Relaxed structures from a DFT study of gaseous Al(OEt)3; name: triethoxoaluminium

They can include metastable forms and fragments. An ion may have rearranged or come apart. Learned potentials proposed many of the starting structures.

The neutral form of Al(OEt)3 (1 Al, 6 C, 15 H and 3 O atoms, singlet), relaxed in ωB97X-D3(BJ):
25
pbc="F F F"
Al -0.034 0.422 0.552
C 2.971 0.45 -0.985
C 2.346 1.662 -0.309
O 0.937 1.557 -0.233
H 2.562 0.321 -2
H 4.064 0.565 -1.065
H 2.765 -0.465 -0.404
H 2.775 1.788 0.703
H 2.586 2.577 -0.877
C -2.273 1.123 -1.882
C -2.514 1.353 -0.397
O -1.713 0.506 0.405
H -1.229 1.357 -2.144
H -2.93 1.766 -2.49
H -2.476 0.073 -2.147
H -2.319 2.413 -0.147
H -3.571 1.153 -0.149
C -0.584 -2.844 1.227
C 0.063 -1.861 2.192
O 0.668 -0.775 1.514
H -1.019 -3.698 1.77
H 0.162 -3.231 0.514
H -1.392 -2.352 0.66
H -0.692 -1.491 2.91
H 0.847 -2.369 2.781

The cation of Al(OEt)3 (1 Al, 6 C, 15 H and 3 O atoms, charge +1, doublet), relaxed in ωB97X-D3(BJ):
25
pbc="F F F"
Al 0.314 0.332 0.256
C 3.46 0.959 -0.239
C 2.455 1.955 -0.783
O 1.111 1.578 -0.459
H 3.295 -0.045 -0.664
H 4.486 1.266 -0.497
H 3.399 0.896 0.86
H 2.623 2.96 -0.365
H 2.522 2.031 -1.879
C -2.083 0.632 -1.686
C -2.381 1.138 -0.296
O -1.375 1 0.623
H -1.216 1.161 -2.115
H -2.943 0.802 -2.349
H -1.887 -0.454 -1.668
H -2.639 2.233 -0.245
H -3.301 0.722 0.187
C -1.487 -2.404 1.589
C -0.003 -2.447 1.274
O 0.437 -1.237 0.672
H -1.807 -3.351 2.051
H -2.08 -2.266 0.67
H -1.718 -1.591 2.296
H 0.589 -2.605 2.189
H 0.229 -3.267 0.577

The anion of Al(OEt)3 (1 Al, 6 C, 15 H and 3 O atoms, charge -1, doublet), relaxed in ωB97X-D3(BJ):
25
pbc="F F F"
Al -0.058 0.59 0.783
C 3.058 0.489 -0.924
C 2.218 1.663 -0.42
O 0.85 1.399 -0.494
H 2.8 0.258 -1.972
H 4.139 0.717 -0.871
H 2.848 -0.404 -0.316
H 2.532 1.904 0.619
H 2.452 2.565 -1.027
C -2.293 1.272 -1.897
C -2.523 1.164 -0.389
O -1.682 0.221 0.203
H -1.251 1.573 -2.091
H -2.975 2.013 -2.354
H -2.462 0.295 -2.379
H -2.391 2.171 0.064
H -3.582 0.882 -0.202
C -0.66 -2.871 1.354
C 0.214 -1.856 2.092
O 0.76 -0.908 1.226
H -1.076 -3.623 2.051
H -0.069 -3.395 0.585
H -1.489 -2.348 0.852
H -0.394 -1.377 2.891
H 1.035 -2.394 2.615
